Relaxed structures from a DFT study of the aqueous cleavage of the Si-O bond of Si(OSiH3)(OH)2-OSiH3 (a cluster model of SiO2) by OH⁻; 3 further explicit waters

They can include metastable forms and fragments. Learned potentials proposed many of the starting structures.

The reactants' complex (15 H, 8 O and 3 Si atoms, charge -1, singlet), relaxed in B3LYP-D4 in a continuum of water:
26
pbc="F F F"
O -1.287 -0.172 0.984
Si -0.77 0.69 -0.238
O 0.435 1.755 0.128
O -0.232 -0.281 -1.473
Si 1.017 -0.484 -2.514
O -1.946 1.624 -0.929
Si -2.729 1.815 -2.358
O 2.489 -1.643 1.23
O -0.501 0.455 3.412
O -0.097 -2.486 1.284
O 1.96 0.897 2.222
H -0.591 -1.616 1.134
H 1.04 1.485 0.867
H 1.314 0.776 -3.242
H 2.241 -0.913 -1.789
H 0.64 -1.535 -3.489
H -3.607 3.003 -2.246
H -1.762 2.022 -3.466
H -3.558 0.622 -2.667
H 2.748 -1.547 0.301
H -0.561 -0.358 3.936
H -0.847 0.207 2.496
H -0.339 -3.051 0.536
H 1.562 -1.997 1.201
H 2.216 0.002 1.894
H 1.166 0.73 2.784

The products' complex (15 H, 8 O and 3 Si atoms, charge -1, singlet), relaxed in B3LYP-D4 in a continuum of water:
26
pbc="F F F"
O -0.24 -1.879 -1.611
Si 0.346 -0.363 -1.418
O -0.894 0.701 -1.489
O 1.358 -0.144 -2.684
Si 1.956 -0.817 -4.058
O 0.072 0.898 1.982
Si 0.832 1.209 3.373
O 1.214 -0.169 -0.058
O -2.189 -0.435 1.855
O -1.94 -2.652 0.326
O -0.871 2.69 0.32
H -0.866 -2.207 -0.911
H -0.878 1.494 -0.887
H 0.855 -1.148 -4.997
H 2.711 -2.055 -3.743
H 2.864 0.167 -4.691
H 0.143 0.594 4.548
H 0.924 2.675 3.657
H 2.234 0.688 3.383
H 0.776 0.239 0.768
H -1.326 0.082 1.92
H -2.81 0.171 1.424
H -1.564 -3.342 0.893
H -2.028 -1.852 0.912
H -0.483 2.088 1.028
H -0.197 3.367 0.159

An intermediate (15 H, 8 O and 3 Si atoms, charge -1, singlet), relaxed in B3LYP-D4 in a continuum of water:
26
pbc="F F F"
O 0.839 -1.13 -0.091
Si 0.719 0.559 0.08
O -0.778 1.33 -0.151
O 1.044 0.757 -1.624
Si 1.495 -0.215 -2.843
O 0.321 0.335 1.814
Si 0.997 0.867 3.199
O 2.063 1.472 0.525
O -2.004 -1.239 1.918
O -1.717 -2.108 -0.822
O -2.408 0.31 -2.07
H 0.812 -1.581 0.766
H -1.276 1.404 0.676
H 0.476 -1.25 -3.169
H 2.781 -0.917 -2.575
H 1.688 0.621 -4.059
H 0.177 0.352 4.329
H 1.017 2.352 3.297
H 2.387 0.373 3.389
H 2.562 1.787 -0.242
H -1.195 -0.68 1.95
H -2.012 -1.582 0.999
H -2.076 -1.337 -1.317
H -0.774 -1.869 -0.692
H -1.835 0.76 -1.398
H -3.304 0.629 -1.891
